Relaxed crystal structures

FeNiB2 (Pmc21), no spin, relaxed in r2SCAN:
{"group": "Pmc2_1", "cell": {"a": 3.037, "b": 3.898, "c": 5.207}, "sites": [["Fe", "2a", 0, 0.8796, 0.177], ["Ni", "2b", 0.5, 0.6251, 0.8234], ["B", "2a", 0, 0.3685, 0.0299], ["B", "2b", 0.5, 0.1212, 0.9663]]}

CrNi3B4 (Pmm2), relaxed in r2SCAN:
{"group": "Pmm2", "cell": {"a": 2.926, "b": 2.963, "c": 7.377}, "sites": [["Cr", "1a", 0, 0, 0.148], ["Ni", "1d", 0.5, 0.5, 0.3683], ["Ni", "1c", 0.5, 0, 0.6559], ["Ni", "1b", 0, 0.5, 0.8583], ["B", "1a", 0, 0, 0.4386], ["B", "1b", 0, 0.5, 0.577], ["B", "1c", 0.5, 0, 0.9391], ["B", "1d", 0.5, 0.5, 0.0765]]}

CrNi3B4 (Pm), relaxed in r2SCAN:
{"group": "Pm", "cell": {"a": 5.422, "b": 2.965, "c": 3.987, "beta": 90.6}, "sites": [["Cr", "1a", 0.177, 0, 0.878], ["Ni", "1a", 0.6714, 0, 0.1318], ["Ni", "1b", 0.815, 0.5, 0.628], ["Ni", "1b", 0.3206, 0.5, 0.371], ["B", "1a", 0.0268, 0, 0.369], ["B", "1a", 0.5321, 0, 0.6333], ["B", "1b", 0.9652, 0.5, 0.1373], ["B", "1b", 0.4602, 0.5, 0.8621]]}

CrNi3B4 (Cmc21), relaxed in r2SCAN:
{"group": "Cmc2_1", "cell": {"a": 5.927, "b": 7.984, "c": 5.492}, "sites": [["Cr", "4a", 0, 0.1864, 0.177], ["Ni", "4a", 0, 0.6813, 0.1725], ["Ni", "8b", 0.2495, 0.0678, 0.8201], ["B", "4a", 0, 0.4343, 0.0306], ["B", "4a", 0, 0.9345, 0.0275], ["B", "8b", 0.2497, 0.3198, 0.9637]]}

CrNi3B4 (Pmc21), relaxed in r2SCAN:
{"group": "Pmc2_1", "cell": {"a": 2.954, "b": 7.95, "c": 5.477}, "sites": [["Cr", "2a", 0, 0.9388, 0.177], ["Ni", "2a", 0, 0.4362, 0.1806], ["Ni", "2b", 0.5, 0.3217, 0.8273], ["Ni", "2b", 0.5, 0.8095, 0.8219], ["B", "2a", 0, 0.1872, 0.0334], ["B", "2a", 0, 0.687, 0.0364], ["B", "2b", 0.5, 0.0713, 0.9655], ["B", "2b", 0.5, 0.567, 0.9706]]}

CrNi3B4 (Pm), relaxed in r2SCAN:
{"group": "Pm", "cell": {"a": 5.865, "b": 2.959, "c": 3.975, "beta": 111.68}, "sites": [["Cr", "1a", 0.073, 0, 0.292], ["Ni", "1a", 0.5745, 0, 0.307], ["Ni", "1b", 0.9308, 0.5, 0.7228], ["Ni", "1b", 0.4351, 0.5, 0.7326], ["B", "1a", 0.2193, 0, 0.872], ["B", "1a", 0.7167, 0, 0.8782], ["B", "1b", 0.7898, 0.5, 0.1447], ["B", "1b", 0.2859, 0.5, 0.1503]]}

CrCoNi3B5 (Amm2), relaxed in r2SCAN:
{"group": "Amm2", "cell": {"a": 2.958, "b": 14.535, "c": 7.376}, "sites": [["Cr", "4d", 0, 0.1983, 0.141], ["Ni", "2a", 0, 0, 0.1449], ["Ni", "4d", 0, 0.3977, 0.1454], ["Co", "4e", 0.5, 0.199, 0.8596], ["Ni", "2b", 0.5, 0, 0.8511], ["Ni", "4e", 0.5, 0.4018, 0.862], ["B", "2a", 0, 0, 0.4358], ["B", "4d", 0, 0.2031, 0.4277], ["B", "4d", 0, 0.3999, 0.4286], ["B", "2b", 0.5, 0, 0.5718], ["B", "4e", 0.5, 0.2026, 0.5695], ["B", "4e", 0.5, 0.3999, 0.566]]}

MoCoNi3B5 (Amm2), no spin, relaxed in r2SCAN:
{"group": "Amm2", "cell": {"a": 3.006, "b": 14.711, "c": 7.615}, "sites": [["Mo", "4d", 0, 0.1954, 0.141], ["Ni", "2a", 0, 0, 0.1373], ["Ni", "4d", 0, 0.3994, 0.142], ["Co", "4e", 0.5, 0.1974, 0.8567], ["Ni", "2b", 0.5, 0, 0.8391], ["Ni", "4e", 0.5, 0.4056, 0.8658], ["B", "2a", 0, 0, 0.4354], ["B", "4d", 0, 0.1998, 0.4305], ["B", "4d", 0, 0.403, 0.4158], ["B", "2b", 0.5, 0, 0.569], ["B", "4e", 0.5, 0.1984, 0.5629], ["B", "4e", 0.5, 0.4064, 0.5486]]}
